Relaxed surfaces of Ba2BiAlS5 (Pnma)

Miller indices refer to the conventional cell with roughly a = 12.2 Å, b = 8.9 Å, c = 8.9 Å. A slab's termination, or an adsorbate's site, needn't be the most stable one. Unless it was free, the lattice is the bulk crystal's, which may come from another functional.

A (011) slab (8 Al, 16 Ba, 8 Bi and 40 S atoms), relaxed in r2SCAN+rVV10:
72
Lattice="12.148 0 0 0 12.5992 0 0 0 26.8996" pbc="T T F"
S 2.549 2.529 7.973
S 3.525 8.829 7.973
Ba 2.166 5.769 8.086
Ba 3.908 12.069 8.086
S 5.377 5.519 8.529
S 0.697 11.818 8.529
Bi 0.209 1.822 8.551
S 5.977 1.834 8.594
S 0.097 8.134 8.594
Bi 5.865 8.122 8.551
S 11.466 4.622 9.46
S 6.757 10.922 9.46
S 9.446 0.846 9.598
S 8.776 7.146 9.598
Al 7.271 0.517 9.742
Ba 8.185 3.952 9.699
Al 10.952 6.816 9.742
Ba 10.037 10.251 9.699
Al 4.938 5.848 10.719
Al 1.137 12.147 10.719
Ba 3.928 2.423 10.98
Ba 2.146 8.723 10.98
S 0.639 1.734 11.107
S 2.757 5.546 11.112
S 5.435 8.034 11.107
S 3.317 11.846 11.112
S 6.751 0.839 11.996
S 11.471 7.138 11.996
S 6.128 4.569 12.051
Bi 11.939 4.561 12.121
Bi 6.283 10.861 12.121
S 12.094 10.869 12.051
Ba 9.98 0.69 12.688
S 9.541 3.943 12.689
Ba 8.242 6.99 12.688
S 8.681 10.242 12.689
S 3.467 2.393 14.21
Ba 3.906 5.645 14.211
S 2.607 8.693 14.21
Ba 2.168 11.945 14.211
S 0.054 1.767 14.849
Bi 5.865 1.774 14.779
Bi 0.209 8.074 14.779
S 6.02 8.066 14.849
S 0.677 5.497 14.904
S 5.397 11.797 14.904
S 8.831 0.79 15.788
S 6.713 4.602 15.792
S 9.391 7.089 15.788
S 11.509 10.901 15.792
Ba 10.002 3.913 15.92
Ba 8.22 10.212 15.92
Al 11.012 0.488 16.181
Al 7.211 6.788 16.181
Ba 2.111 2.384 17.201
Al 1.197 5.819 17.158
Ba 3.963 8.684 17.201
Al 4.878 12.119 17.158
S 3.372 5.49 17.302
S 2.702 11.789 17.302
S 5.392 1.714 17.439
S 0.682 8.013 17.439
Bi 6.283 4.513 18.348
S 12.051 4.502 18.306
S 6.171 10.801 18.306
Bi 11.939 10.813 18.348
S 11.451 0.817 18.371
S 6.771 7.117 18.371
Ba 8.24 0.567 18.813
Ba 9.982 6.866 18.813
S 8.623 3.806 18.927
S 9.599 10.106 18.927

A (210) slab (12 Al, 24 Ba, 12 Bi and 60 S atoms), relaxed in r2SCAN+rVV10:
108
Lattice="8.9026 0 0 0 21.5757 0 0 0 29.4959" pbc="T T F"
S 5.981 3.205 7.952
S 7.373 13.993 7.952
Ba 5.378 9.059 8.131
Ba 7.976 19.847 8.131
S 3.432 6.505 8.283
S 1.02 17.293 8.283
S 0.332 1.263 8.376
S 4.119 12.051 8.376
Bi 4.113 1.496 8.634
Bi 0.338 12.284 8.634
S 7.671 6.948 8.829
S 5.683 17.736 8.829
Ba 0.99 4.59 9.043
Ba 3.461 15.378 9.043
Al 7.365 2.011 9.256
Al 5.989 12.799 9.256
S 1.575 9.538 9.462
S 2.877 20.325 9.462
S 6.024 0.234 9.874
S 7.33 11.022 9.874
Al 2.848 7.754 10.002
Al 1.603 18.542 10.002
Ba 5.462 5.281 10.477
Ba 7.892 16.069 10.477
S 3.289 2.788 10.616
S 1.163 13.576 10.616
Bi 8.555 8.326 10.778
Bi 4.799 19.114 10.778
S 7.833 3.157 11.138
S 4.677 8.467 11.053
S 5.52 13.945 11.138
S 8.677 19.254 11.053
S 1.548 6.578 11.45
S 2.904 17.366 11.45
Ba 1.04 0.626 11.537
Ba 3.412 11.414 11.537
Ba 5.503 1.749 12.917
Ba 7.85 12.537 12.917
S 7.301 6.573 13.049
S 6.053 17.361 13.049
S 1.048 9.982 13.26
S 3.403 20.769 13.26
S 4.156 4.682 13.447
S 0.295 15.469 13.447
Bi 0.323 4.836 13.653
Bi 4.129 15.624 13.653
S 5.592 10.383 13.852
S 7.762 21.171 13.852
Ba 3.408 7.862 13.984
Ba 1.044 18.649 13.984
Al 5.986 5.373 14.44
Al 7.368 16.161 14.44
S 1.597 2.157 14.456
S 2.855 12.945 14.456
S 7.306 3.627 15.04
S 6.048 14.415 15.04
Al 2.917 0.411 15.056
Al 1.535 11.199 15.056
Ba 7.859 8.71 15.512
Ba 5.495 19.498 15.512
S 1.141 6.188 15.644
S 3.311 16.976 15.644
Bi 8.58 0.947 15.843
Bi 4.774 11.735 15.843
S 4.747 1.102 16.049
S 8.607 11.89 16.049
S 5.499 6.59 16.236
S 7.854 17.378 16.236
S 2.85 9.998 16.447
S 1.602 20.786 16.447
Ba 3.399 4.035 16.579
Ba 1.052 14.823 16.579
Ba 7.863 5.157 17.959
S 5.999 9.993 18.046
Ba 5.491 15.945 17.959
S 7.355 20.781 18.046
S 1.069 2.627 18.358
S 0.226 8.105 18.443
S 3.382 13.415 18.358
S 4.225 18.893 18.443
Bi 4.103 8.245 18.718
Bi 0.348 19.033 18.718
S 5.614 2.995 18.88
S 7.74 13.783 18.88
Ba 3.441 0.503 19.019
Ba 1.011 11.291 19.019
Al 7.299 8.818 19.494
Al 6.055 19.605 19.494
S 2.879 5.55 19.622
S 1.573 16.338 19.622
S 6.026 7.034 20.034
S 7.328 17.822 20.034
Al 1.538 3.772 20.24
Al 2.914 14.56 20.24
Ba 7.912 1.194 20.453
Ba 5.442 11.981 20.453
S 3.22 9.623 20.667
S 1.232 20.411 20.667
Bi 4.79 4.287 20.862
Bi 8.564 15.075 20.862
S 8.57 4.52 21.12
S 4.784 15.308 21.12
S 7.883 10.067 21.213
S 5.471 20.854 21.213
Ba 0.927 7.512 21.365
Ba 3.525 18.3 21.365
S 2.922 2.579 21.544
S 1.529 13.367 21.544

A (100) slab (4 Al, 8 Ba, 4 Bi and 20 S atoms), relaxed in r2SCAN+rVV10:
36
Lattice="8.9154 0 0 0 8.9026 0 0 0 28.0621" pbc="T T F"
S 6.687 0.502 8.142
Bi 6.687 4.262 8.283
S 4.901 6.059 8.629
S 8.472 6.059 8.629
Al 6.687 7.411 9.043
Ba 4.505 1.023 10.299
Ba 8.868 1.023 10.299
S 2.229 3.274 10.656
S 6.687 3.368 10.663
S 2.229 7.824 11.327
S 6.687 7.793 11.325
Ba 4.525 5.484 11.832
Ba 8.848 5.484 11.832
Al 2.229 2.899 12.842
S 0.444 1.597 13.412
S 4.014 1.597 13.412
Bi 2.229 8.579 13.789
S 6.687 4.165 14.032
S 2.229 4.738 14.03
Bi 6.687 0.324 14.273
S 4.902 7.305 14.651
S 8.471 7.305 14.651
Al 6.687 6.004 15.22
Ba 0.067 3.418 16.23
Ba 4.39 3.418 16.23
S 2.229 1.109 16.737
S 6.687 1.079 16.736
S 2.229 5.535 17.399
S 6.687 5.628 17.406
Ba 0.047 7.879 17.763
Ba 4.41 7.879 17.763
Al 2.229 1.492 19.019
S 0.443 2.844 19.433
S 4.015 2.844 19.433
Bi 2.229 4.64 19.779
S 2.229 8.401 19.92

A (010) slab (8 Al, 16 Ba, 8 Bi and 40 S atoms), relaxed in r2SCAN+rVV10:
72
Lattice="8.9026 0 0 0 12.148 0 0 0 33.4636" pbc="T T F"
S 6.053 0.621 8.148
S 7.301 6.695 8.148
Ba 5.47 3.865 8.255
Ba 7.883 9.939 8.255
Al 7.396 1.115 9.924
Al 5.958 7.189 9.924
Bi 4.135 0.169 10.046
Bi 0.316 6.243 10.046
S 3.394 2.565 10.127
S 7.745 3.294 10.134
S 4.174 5.93 10.081
S 1.057 8.639 10.127
S 5.609 9.368 10.134
S 0.277 12.004 10.081
S 6.051 0.556 11.737
S 7.303 6.63 11.737
Ba 1.025 2.129 12.293
Ba 5.473 3.858 12.287
Ba 3.426 8.203 12.293
Ba 7.881 9.932 12.287
S 1.551 5.395 12.706
S 2.9 11.469 12.706
S 8.643 0.054 14.494
S 3.341 2.745 14.511
S 7.754 3.458 14.529
Al 2.876 4.922 14.491
Bi 8.531 5.875 14.488
S 4.711 6.128 14.494
S 1.11 8.819 14.511
S 5.6 9.532 14.529
Al 1.575 10.996 14.491
Bi 4.823 11.949 14.488
S 1.561 5.419 16.263
S 2.89 11.493 16.263
Ba 1.007 2.153 16.637
Ba 3.444 8.227 16.637
Ba 5.458 3.921 16.827
Ba 7.896 9.995 16.827
S 6.013 0.655 17.201
S 7.341 6.729 17.201
S 3.303 2.616 18.935
S 1.149 8.69 18.935
Bi 4.08 0.199 18.976
Al 7.327 1.152 18.972
S 7.792 3.329 18.953
S 4.191 6.02 18.969
Bi 0.372 6.273 18.976
Al 6.027 7.226 18.972
S 5.562 9.403 18.953
S 0.26 12.094 18.969
S 6.002 0.679 20.757
S 7.351 6.753 20.757
Ba 1.022 2.216 21.177
Ba 5.476 3.945 21.17
Ba 3.429 8.29 21.177
Ba 7.878 10.019 21.17
S 1.6 5.518 21.726
S 2.851 11.592 21.726
S 3.293 2.78 23.33
S 7.845 3.509 23.336
S 1.158 8.854 23.33
S 5.509 9.583 23.336
S 8.625 0.144 23.382
Bi 8.586 5.905 23.417
S 4.729 6.218 23.382
Bi 4.768 11.979 23.417
Al 2.944 4.959 23.539
Al 1.507 11.033 23.539
Ba 1.019 2.209 25.208
Ba 3.432 8.283 25.208
S 1.602 5.453 25.315
S 2.849 11.527 25.315
